Relaxed point defects in Y2S3 (Pnma)

Each is one defect in a periodic cell, named by the atoms that it adds and removes. Nearby atoms may have rearranged, and its site needn't be the most stable one. Unless it was free, the lattice is the bulk crystal's, which may come from another functional.

Y in place of one S atom (S47Y33, charge +1), loosely relaxed in r2SCAN+rVV10:
80
Lattice="7.2912 -7.7462 0 7.2912 7.7462 0 0 0 15.1537" pbc="T T T"
Y 5.325 -4.831 0.625
Y 12.617 -0.978 0.623
Y 5.326 -0.994 0.683
Y 5.324 2.929 0.68
S 8.122 -0.892 1.046
S 8.12 2.825 1.046
S 8.116 -4.786 1.107
S 8.119 6.724 1.102
S 3.686 -2.929 1.643
S 10.978 -2.883 1.641
S 3.692 0.966 1.647
S 11.009 0.967 1.59
Y 8.226 0.966 3.136
Y 8.24 -2.892 3.169
Y 0.925 0.965 3.214
Y 8.238 4.824 3.171
S 6.123 -4.851 3.328
S 6.137 -0.985 3.332
S 13.416 -0.966 3.326
S 6.134 2.917 3.33
S 9.804 -4.835 4.261
S 2.514 -0.971 4.26
S 9.797 -0.947 4.259
S 9.798 2.886 4.258
Y 4.609 -2.917 4.477
Y 4.622 0.968 4.479
Y 11.893 0.969 4.464
Y 4.607 4.855 4.477
S 7.368 4.837 5.949
S 7.39 -6.78 5.971
S 7.368 -2.904 5.952
S 7.32 0.967 5.969
S 11.849 -0.951 6.53
S 4.543 2.905 6.549
S 11.848 2.885 6.533
S 4.542 -0.97 6.55
Y 9.018 -4.832 6.896
Y 1.729 -0.985 6.896
Y 9.005 -0.94 6.91
Y 9.004 2.874 6.91
Y 5.606 -2.911 8.193
Y 12.896 0.969 8.201
Y 5.605 4.85 8.192
Y 5.575 0.968 8.255
S 10.064 -2.834 8.534
S 10.066 4.768 8.532
S 2.827 0.97 8.639
S 10.081 0.967 8.612
S 7.24 -0.957 9.149
S 7.234 2.895 9.148
S 7.266 -4.84 9.201
S 7.265 6.773 9.2
Y 9.893 -4.679 10.448
Y 2.603 -1.133 10.441
Y 10.095 -0.94 10.698
Y 10.097 2.874 10.699
S 4.782 -2.878 10.881
S 12.161 0.966 10.89
S 4.782 4.813 10.88
S 8.491 -2.91 11.827
Y 6.58 -1.071 11.798
S 8.496 0.969 11.807
Y 6.573 3.006 11.799
S 8.49 4.847 11.826
S 1.414 0.968 11.869
Y 6.371 -4.808 12.002
Y 6.37 6.745 11.999
Y 4.14 0.959 12.571
S 10.856 -0.991 13.537
S 10.856 2.926 13.538
S 3.432 3.037 13.735
S 3.426 -1.101 13.75
S 6.327 0.965 13.991
S 6.37 -2.867 14.068
S 13.669 0.968 14.055
S 6.37 4.802 14.068
Y 9.295 0.965 14.5
Y 9.114 -2.813 14.594
Y 9.11 4.739 14.595
Y 1.708 0.971 14.756

Y in place of one S atom (S47Y33, charge +3), loosely relaxed in r2SCAN+rVV10:
80
Lattice="7.2912 -7.7462 0 7.2912 7.7462 0 0 0 15.1537" pbc="T T T"
Y 5.31 -4.797 0.64
Y 5.335 -0.937 0.641
Y 12.582 -0.937 0.602
Y 5.326 2.918 0.634
S 8.166 -4.759 0.938
S 8.154 -0.94 1.022
S 8.16 2.932 1.03
S 8.149 6.79 1.005
S 10.977 -2.88 1.616
S 3.667 0.99 1.627
S 10.952 0.997 1.589
S 3.678 -2.861 1.694
Y 1.061 1.097 2.833
Y 8.32 4.854 3.032
Y 8.212 -2.885 3.053
Y 8.196 0.984 3.092
S 6.212 -4.906 3.324
S 6.114 -0.936 3.307
S 13.404 -0.907 3.323
S 6.133 2.961 3.312
S 9.717 -4.833 4.276
Y 11.734 -2.94 4.318
S 9.721 -0.967 4.251
Y 11.656 1.078 4.256
S 9.764 2.958 4.267
Y 4.69 -2.966 4.431
S 2.277 -0.782 4.442
Y 4.59 1.008 4.438
Y 6.976 7.175 5.766
S 7.39 -2.985 5.935
S 7.402 1.016 5.945
S 7.543 4.746 5.979
S 4.643 -4.92 6.489
S 4.801 -0.996 6.465
S 11.808 -0.863 6.486
S 4.564 2.941 6.492
Y 8.902 -0.992 6.938
Y 9.063 -4.846 6.973
Y 9.11 2.814 6.994
Y 2.313 -1.154 7.158
Y 5.691 -2.935 8.224
Y 5.663 0.994 8.216
Y 5.573 4.817 8.211
Y 12.7 1.078 8.41
S 10.068 -2.905 8.584
S 2.847 0.959 8.625
S 2.874 -3.051 8.731
S 9.996 0.916 8.681
S 7.262 6.911 8.651
S 7.266 -4.885 9.171
S 7.238 -0.967 9.208
S 7.24 2.955 9.191
Y 9.973 -4.84 10.712
Y 9.935 -0.987 10.714
Y 2.78 -0.965 10.818
Y 9.962 2.895 10.818
S 4.842 -2.899 10.917
S 4.814 0.992 10.893
S 4.818 4.928 10.859
S 12.053 0.968 10.985
S 8.408 -2.914 11.833
S 1.098 0.932 11.784
S 8.377 4.925 11.797
S 8.395 0.976 11.861
Y 6.29 2.934 12.049
Y 6.318 -4.813 12.087
Y 6.326 -0.944 12.081
Y 13.558 -0.946 12.185
S 3.577 -0.957 13.535
S 10.87 -0.934 13.533
S 3.565 2.936 13.483
S 10.839 2.941 13.546
S 6.372 -2.872 14.129
S 6.366 1.003 14.133
S 6.375 4.847 14.139
S 6.401 -6.736 14.158
Y 1.945 0.999 14.443
Y 9.214 -2.859 14.477
Y 9.184 0.994 14.514
Y 9.2 4.864 14.49

Y in place of one S atom (S47Y33, charge +5), loosely relaxed in r2SCAN+rVV10:
80
Lattice="7.2912 -7.7462 0 7.2912 7.7462 0 0 0 15.1537" pbc="T T T"
Y 5.295 -4.779 0.639
Y 5.336 -0.932 0.64
Y 12.562 -0.931 0.608
Y 5.322 2.934 0.635
S 8.17 -4.728 0.905
S 8.153 -0.925 1.013
S 8.161 2.957 1.03
S 8.162 6.786 0.989
S 10.959 -2.873 1.634
S 3.673 0.993 1.623
S 10.913 1.017 1.593
S 3.69 -2.841 1.744
Y 1.128 1.101 2.711
Y 8.277 -2.865 3.01
Y 8.34 4.867 3.009
Y 8.185 1.001 3.067
S 6.244 -5.006 3.332
S 6.127 -0.955 3.303
S 13.401 -0.888 3.332
S 6.143 2.964 3.302
Y 11.587 1.033 4.208
S 9.722 -4.855 4.286
Y 11.744 -2.964 4.319
S 9.708 -0.956 4.251
S 9.786 3.02 4.301
Y 4.812 -3.021 4.445
Y 4.62 1.013 4.451
S 2.172 -0.571 4.562
Y 6.954 7.196 5.772
S 7.423 -3.026 5.937
S 7.379 1.013 5.93
S 7.49 4.77 5.933
S 4.821 -1.061 6.45
S 11.797 -0.897 6.5
S 12.036 2.68 6.468
S 4.592 2.948 6.497
Y 8.896 -0.979 6.93
Y 9.158 -4.767 7.026
Y 9.072 2.789 6.99
Y 2.359 -1.219 7.195
Y 5.732 -2.976 8.238
Y 5.669 0.987 8.22
Y 5.584 4.803 8.228
Y 12.643 1.041 8.486
S 10.078 -2.882 8.598
S 2.851 0.931 8.576
S 7.287 6.974 8.552
S 9.955 0.908 8.69
S 10.21 4.607 8.694
S 7.293 -4.947 9.144
S 7.234 -0.981 9.193
S 7.249 2.95 9.188
Y 9.956 -4.842 10.734
Y 9.913 -0.976 10.735
Y 9.925 2.885 10.839
S 4.831 -2.899 10.911
Y 2.788 -0.967 10.861
S 4.793 1.001 10.879
S 4.813 4.942 10.86
S 12.019 0.98 11.031
S 8.386 -2.916 11.819
S 1.07 0.918 11.766
S 8.358 4.93 11.786
S 8.365 0.968 11.863
Y 6.293 -4.802 12.116
Y 6.298 -0.94 12.089
Y 6.262 2.941 12.067
Y 13.528 -0.946 12.227
S 3.582 -0.953 13.532
S 10.867 -0.915 13.542
S 3.57 2.956 13.475
S 10.843 2.944 13.556
S 6.362 -2.856 14.133
S 6.351 1.016 14.139
S 6.392 -6.723 14.18
S 6.369 4.861 14.154
Y 9.215 -2.835 14.448
Y 1.952 1.013 14.397
Y 9.168 1.011 14.505
Y 9.203 4.866 14.47

Y in place of one S atom (S47Y33, charge +2, atomic moments summing to 0.6 μB), relaxed in r2SCAN+rVV10:
80
Lattice="7.2912 -7.7462 0 7.2912 7.7462 0 0 0 15.1537" pbc="T T T"
Y 5.322 -4.836 0.643
Y 12.614 -0.974 0.642
Y 5.318 -0.984 0.665
Y 5.316 2.918 0.663
S 8.116 -0.885 1.022
S 8.115 2.818 1.023
S 8.12 -4.789 1.1
S 8.12 6.725 1.099
S 3.683 -2.923 1.641
S 10.975 -2.89 1.639
S 3.689 0.966 1.649
S 10.998 0.967 1.596
Y 8.245 0.965 3.108
Y 8.245 -2.892 3.16
Y 0.935 0.966 3.204
Y 8.243 4.824 3.162
S 6.135 -4.856 3.336
S 6.142 -0.984 3.319
S 13.426 -0.959 3.336
S 6.14 2.917 3.316
S 9.801 -4.833 4.265
S 2.511 -0.976 4.264
S 9.802 -0.952 4.255
S 9.803 2.888 4.254
Y 4.609 0.968 4.442
Y 4.614 -2.918 4.466
Y 11.889 0.969 4.458
Y 4.613 4.855 4.465
S 7.345 0.967 5.929
S 7.429 -6.779 6.004
S 7.388 -2.908 5.963
S 7.388 4.841 5.96
S 4.541 -0.977 6.535
S 11.858 -0.95 6.531
S 4.543 2.914 6.533
S 11.858 2.885 6.532
Y 9.037 -4.828 6.913
Y 1.746 -0.986 6.91
Y 9.016 -0.935 6.9
Y 9.015 2.87 6.899
Y 5.664 0.969 8.115
Y 5.608 -2.912 8.186
Y 12.909 0.969 8.195
Y 5.607 4.849 8.185
S 10.061 -2.813 8.536
S 10.062 4.748 8.533
S 10.079 0.968 8.613
S 2.975 0.97 8.787
S 7.28 -4.839 9.206
S 7.214 -0.95 9.183
S 7.21 2.887 9.183
S 7.279 6.773 9.205
Y 9.833 -4.618 10.465
Y 2.539 -1.193 10.459
Y 10.066 -0.92 10.698
Y 10.068 2.855 10.699
S 4.776 -2.909 10.869
S 12.155 0.966 10.881
S 4.777 4.847 10.869
S 8.462 0.969 11.812
S 8.479 -2.884 11.863
Y 6.548 -1.115 11.854
S 1.374 0.969 11.878
Y 6.544 3.051 11.856
S 8.479 4.82 11.863
Y 6.345 -4.822 12.04
Y 13.637 -0.988 12.04
Y 4.091 0.962 12.47
S 10.87 -0.986 13.527
S 10.87 2.921 13.527
S 3.432 -1.09 13.714
S 3.433 3.023 13.705
S 6.271 0.966 13.946
S 6.369 -2.885 14.09
S 13.669 0.968 14.076
S 6.369 4.819 14.091
Y 9.295 0.966 14.49
Y 9.131 -2.814 14.603
Y 9.128 4.744 14.605
Y 1.723 0.967 14.751

Y in place of one S atom (S47Y33, charge +4, atomic moments summing to 0.5 μB), loosely relaxed in r2SCAN+rVV10:
80
Lattice="7.2912 -7.7462 0 7.2912 7.7462 0 0 0 15.1537" pbc="T T T"
Y 5.309 -4.793 0.636
Y 5.335 -0.94 0.629
Y 12.575 -0.932 0.597
Y 5.331 2.931 0.626
S 8.175 -4.753 0.926
S 8.158 -0.938 1.02
S 8.163 2.94 1.019
S 8.15 6.793 0.983
S 10.982 -2.872 1.635
S 3.678 0.995 1.612
S 10.932 1.006 1.593
S 3.688 -2.858 1.698
Y 1.118 1.086 2.774
Y 8.257 -2.874 3.037
Y 8.33 4.862 3.001
Y 8.192 0.993 3.066
S 6.222 -4.95 3.328
S 6.124 -0.949 3.298
S 13.416 -0.858 3.335
S 6.145 2.966 3.299
Y 11.612 1.068 4.231
S 9.73 -4.857 4.268
Y 11.766 -2.954 4.34
S 9.726 -0.962 4.258
S 9.756 2.989 4.279
Y 4.728 -2.969 4.442
S 2.283 -0.765 4.45
Y 4.615 1.013 4.444
Y 6.986 7.203 5.77
S 7.395 -2.996 5.931
S 7.391 1.01 5.934
S 7.496 4.764 5.962
S 4.814 -1.016 6.471
S 11.827 -0.855 6.497
S 11.954 2.766 6.488
S 4.561 2.935 6.496
Y 8.906 -0.991 6.942
Y 9.069 -4.846 6.982
Y 9.081 2.802 6.996
Y 2.324 -1.141 7.183
Y 5.692 -2.949 8.233
Y 5.668 0.991 8.223
Y 5.566 4.804 8.232
Y 12.693 1.063 8.466
S 10.062 -2.901 8.586
S 2.858 0.958 8.632
S 9.983 0.914 8.684
S 10.172 4.674 8.708
S 7.255 6.908 8.65
S 7.268 -4.898 9.178
S 7.239 -0.978 9.204
S 7.242 2.947 9.196
Y 9.955 -4.838 10.716
Y 9.917 -0.98 10.71
Y 2.766 -0.959 10.838
Y 9.934 2.889 10.819
S 4.824 -2.897 10.914
S 4.808 0.996 10.896
S 4.795 4.922 10.868
S 12.028 0.978 11.015
S 8.402 -2.908 11.832
S 1.078 0.931 11.78
S 8.372 4.916 11.802
S 8.38 0.967 11.861
Y 6.307 -4.805 12.095
Y 6.308 -0.947 12.086
Y 6.274 2.937 12.063
Y 13.542 -0.951 12.185
S 3.576 -0.956 13.536
S 10.871 -0.924 13.539
S 3.572 2.948 13.489
S 10.846 2.935 13.547
S 6.376 -2.869 14.133
S 6.365 1.004 14.134
S 6.377 4.861 14.143
S 6.392 -6.731 14.159
Y 1.949 1.008 14.413
Y 9.226 -2.849 14.465
Y 9.181 1.001 14.504
Y 9.21 4.858 14.479
